Relaxed surfaces of GaFe5Co2 (P4/mmm)

Miller indices refer to the conventional cell with roughly a = 2.9 Å, c = 11.6 Å. A slab's termination, or an adsorbate's site, needn't be the most stable one. Unless it was free, the lattice is the bulk crystal's, which may come from another functional.

A (001) slab (2 Co, 5 Fe and 1 Ga atoms, net moment 17.6 μB), relaxed in r2SCAN with the first 4 atoms held:
8
Lattice="2.92 0 0 0 2.92 0 0 0 23.7779" pbc="T T F"
Ga 0 0 5.854
Fe 1.46 1.46 7.199
Fe 0 0 8.591
Co 1.46 1.46 9.974
Fe 0 0 11.348
Co 1.46 1.46 12.707
Fe 0 0 14.109
Fe 1.46 1.46 15.436

A (001) slab with H added as an adsorbate (10 Co, 25 Fe, 5 Ga and 1 H atoms, net moment 88.7 μB), relaxed in r2SCAN with the first 20 atoms held:
41
Lattice="2.92 5.84 0 -5.84 2.92 0 0 0 23.7779" pbc="T T F"
Ga 0 0 5.854
Ga -2.92 2.92 5.854
Ga 0 2.92 5.854
Ga -2.92 5.84 5.854
Ga 0 5.84 5.854
Fe -1.46 1.46 7.199
Fe -4.38 4.38 7.199
Fe -1.46 4.38 7.199
Fe 1.46 4.38 7.199
Fe -1.46 7.3 7.199
Fe 0 0 8.591
Fe -2.92 2.92 8.591
Fe 0 2.92 8.591
Fe -2.92 5.84 8.591
Fe 0 5.84 8.591
Co -1.46 1.46 9.974
Co -4.38 4.38 9.974
Co -1.46 4.38 9.974
Co 1.46 4.38 9.974
Co -1.46 7.3 9.974
Fe -5.835 2.923 11.345
Fe -0.003 2.918 11.347
Fe -2.92 5.842 11.348
Fe 0 5.838 11.348
Fe -2.921 2.921 11.357
Co -1.459 1.457 12.719
Co -4.38 4.385 12.731
Co -1.486 4.377 12.719
Co 1.464 4.381 12.702
Co -1.445 7.306 12.711
Fe -0.025 2.944 14.093
Fe 0.016 5.796 14.082
Fe -2.921 5.887 14.101
Fe -2.907 8.747 14.101
Fe -2.928 2.92 14.167
Fe -1.428 1.296 15.485
Fe 1.449 4.428 15.508
Fe -4.447 4.543 15.452
Fe -1.515 4.508 15.482
Fe -1.351 7.163 15.499
H -2.825 2.38 15.896

A (001) slab with H added as an adsorbate (10 Co, 25 Fe, 5 Ga and 1 H atoms, net moment 88.9 μB), relaxed in r2SCAN with the first 20 atoms held:
41
Lattice="2.92 5.84 0 -5.84 2.92 0 0 0 23.7779" pbc="T T F"
Ga 0 0 5.854
Ga -2.92 2.92 5.854
Ga 0 2.92 5.854
Ga -2.92 5.84 5.854
Ga 0 5.84 5.854
Fe -1.46 1.46 7.199
Fe -4.38 4.38 7.199
Fe -1.46 4.38 7.199
Fe 1.46 4.38 7.199
Fe -1.46 7.3 7.199
Fe 0 0 8.591
Fe -2.92 2.92 8.591
Fe 0 2.92 8.591
Fe -2.92 5.84 8.591
Fe 0 5.84 8.591
Co -1.46 1.46 9.974
Co -4.38 4.38 9.974
Co -1.46 4.38 9.974
Co 1.46 4.38 9.974
Co -1.46 7.3 9.974
Fe -5.837 2.918 11.345
Fe -2.92 2.92 11.346
Fe -0.003 2.922 11.345
Fe -2.921 5.84 11.348
Fe 0.001 5.84 11.348
Co -1.456 1.461 12.722
Co -4.384 4.379 12.722
Co -1.47 4.389 12.719
Co 1.46 4.38 12.707
Co -1.45 7.291 12.719
Fe -2.92 2.92 14.113
Fe -0.011 2.956 14.089
Fe -2.949 5.846 14.114
Fe 0.029 5.834 14.114
Fe -2.909 8.724 14.089
Fe -1.303 1.472 15.514
Fe -4.537 4.368 15.514
Fe -1.566 4.421 15.456
Fe 1.46 4.38 15.472
Fe -1.354 7.259 15.456
H 0 1.46 16.658

A (001) slab with H added as an adsorbate (10 Co, 25 Fe, 5 Ga and 1 H atoms, net moment 88.7 μB), relaxed in r2SCAN with the first 20 atoms held:
41
Lattice="2.92 5.84 0 -5.84 2.92 0 0 0 23.7779" pbc="T T F"
Ga 0 0 5.854
Ga -2.92 2.92 5.854
Ga 0 2.92 5.854
Ga -2.92 5.84 5.854
Ga 0 5.84 5.854
Fe -1.46 1.46 7.199
Fe -4.38 4.38 7.199
Fe -1.46 4.38 7.199
Fe 1.46 4.38 7.199
Fe -1.46 7.3 7.199
Fe 0 0 8.591
Fe -2.92 2.92 8.591
Fe 0 2.92 8.591
Fe -2.92 5.84 8.591
Fe 0 5.84 8.591
Co -1.46 1.46 9.974
Co -4.38 4.38 9.974
Co -1.46 4.38 9.974
Co 1.46 4.38 9.974
Co -1.46 7.3 9.974
Fe -2.916 2.916 11.348
Fe 0.004 2.924 11.348
Fe -2.924 5.836 11.348
Fe -0.004 5.844 11.348
Fe 0 0 11.353
Co -1.443 1.467 12.714
Co -4.373 4.363 12.714
Co -1.46 4.38 12.73
Co 1.453 4.397 12.714
Co -1.477 7.293 12.714
Fe 0 0 14.115
Fe -2.897 2.877 14.108
Fe 0.043 2.943 14.108
Fe -2.963 5.817 14.108
Fe -0.023 5.883 14.108
Fe -1.317 1.511 15.481
Fe -4.329 4.237 15.481
Fe -1.46 4.38 15.465
Fe 1.409 4.523 15.481
Fe -1.603 7.249 15.481
H 0 0 15.905

A (001) slab (10 Co, 25 Fe and 5 Ga atoms, net moment 89 μB), relaxed in r2SCAN with the first 20 atoms held:
40
Lattice="2.92 5.84 0 -5.84 2.92 0 0 0 23.7779" pbc="T T F"
Ga 0 0 5.854
Ga -2.92 2.92 5.854
Ga 0 2.92 5.854
Ga -2.92 5.84 5.854
Ga 0 5.84 5.854
Fe -1.46 1.46 7.199
Fe -4.38 4.38 7.199
Fe -1.46 4.38 7.199
Fe 1.46 4.38 7.199
Fe -1.46 7.3 7.199
Fe 0 0 8.591
Fe -2.92 2.92 8.591
Fe 0 2.92 8.591
Fe -2.92 5.84 8.591
Fe 0 5.84 8.591
Co -1.46 1.46 9.974
Co -4.38 4.38 9.974
Co -1.46 4.38 9.974
Co 1.46 4.38 9.974
Co -1.46 7.3 9.974
Fe -5.837 2.92 11.347
Fe -2.92 2.92 11.349
Fe -0.003 2.92 11.347
Fe -2.922 5.841 11.349
Fe 0.002 5.839 11.349
Co -1.455 1.457 12.718
Co -4.385 4.383 12.718
Co -1.471 4.381 12.71
Co 1.46 4.38 12.706
Co -1.449 7.299 12.71
Fe -2.92 2.92 14.119
Fe -0.02 2.94 14.106
Fe 0.009 5.822 14.105
Fe -2.929 5.858 14.105
Fe -2.9 8.74 14.106
Fe -1.426 1.393 15.448
Fe -4.414 4.447 15.448
Fe -1.544 4.445 15.466
Fe 1.46 4.38 15.463
Fe -1.376 7.235 15.466

A (001) slab with N added as an adsorbate (10 Co, 25 Fe, 5 Ga and 1 N atoms, net moment 88.5 μB), relaxed in r2SCAN with the first 20 atoms held:
41
Lattice="2.92 5.84 0 -5.84 2.92 0 0 0 23.7779" pbc="T T F"
Ga 0 0 5.854
Ga -2.92 2.92 5.854
Ga 0 2.92 5.854
Ga -2.92 5.84 5.854
Ga 0 5.84 5.854
Fe -1.46 1.46 7.199
Fe -4.38 4.38 7.199
Fe -1.46 4.38 7.199
Fe 1.46 4.38 7.199
Fe -1.46 7.3 7.199
Fe 0 0 8.591
Fe -2.92 2.92 8.591
Fe 0 2.92 8.591
Fe -2.92 5.84 8.591
Fe 0 5.84 8.591
Co -1.46 1.46 9.974
Co -4.38 4.38 9.974
Co -1.46 4.38 9.974
Co 1.46 4.38 9.974
Co -1.46 7.3 9.974
Fe 0 5.84 11.328
Fe 0.002 0.004 11.351
Fe -2.924 2.922 11.351
Fe 0.004 2.918 11.351
Fe -2.922 5.836 11.351
Co -1.448 1.463 12.718
Co -4.38 4.38 12.749
Co -1.471 4.376 12.719
Co 1.463 4.369 12.718
Co -1.464 7.312 12.718
Fe 0 5.841 13.967
Fe -2.888 2.939 14.141
Fe -0.033 2.898 14.142
Fe -2.94 5.873 14.141
Fe -2.9 8.729 14.142
Fe -1.52 1.326 15.523
Fe -4.374 4.377 15.481
Fe 1.321 4.436 15.52
Fe -1.405 4.51 15.523
Fe -1.331 7.244 15.523
N -0.005 5.84 15.988

A (001) slab (10 Co, 25 Fe and 5 Ga atoms, net moment 88.9 μB), relaxed in r2SCAN with the first 20 atoms held:
40
Lattice="2.92 5.84 0 -5.84 2.92 0 0 0 23.7779" pbc="T T F"
Ga 0 0 5.854
Ga -2.92 2.92 5.854
Ga 0 2.92 5.854
Ga -2.92 5.84 5.854
Ga 0 5.84 5.854
Fe -1.46 1.46 7.199
Fe -4.38 4.38 7.199
Fe -1.46 4.38 7.199
Fe 1.46 4.38 7.199
Fe -1.46 7.3 7.199
Fe 0 0 8.591
Fe -2.92 2.92 8.591
Fe 0 2.92 8.591
Fe -2.92 5.84 8.591
Fe 0 5.84 8.591
Co -1.46 1.46 9.974
Co -4.38 4.38 9.974
Co -1.46 4.38 9.974
Co 1.46 4.38 9.974
Co -1.46 7.3 9.974
Fe -2.918 2.919 11.347
Fe 0.001 2.923 11.347
Fe -2.921 5.837 11.347
Fe -0.003 5.841 11.347
Fe 0 0 11.352
Co -1.454 1.467 12.709
Co -4.373 4.374 12.709
Co -1.461 4.38 12.728
Co 1.452 4.386 12.709
Co -1.467 7.292 12.71
Fe -2.912 2.89 14.112
Fe 0.029 2.928 14.112
Fe -2.95 5.83 14.112
Fe 2.919 5.84 14.098
Fe -0.009 5.869 14.112
Fe -1.461 4.379 15.442
Fe -1.351 1.463 15.468
Fe -4.381 4.27 15.468
Fe 1.456 4.489 15.467
Fe -1.571 7.298 15.468
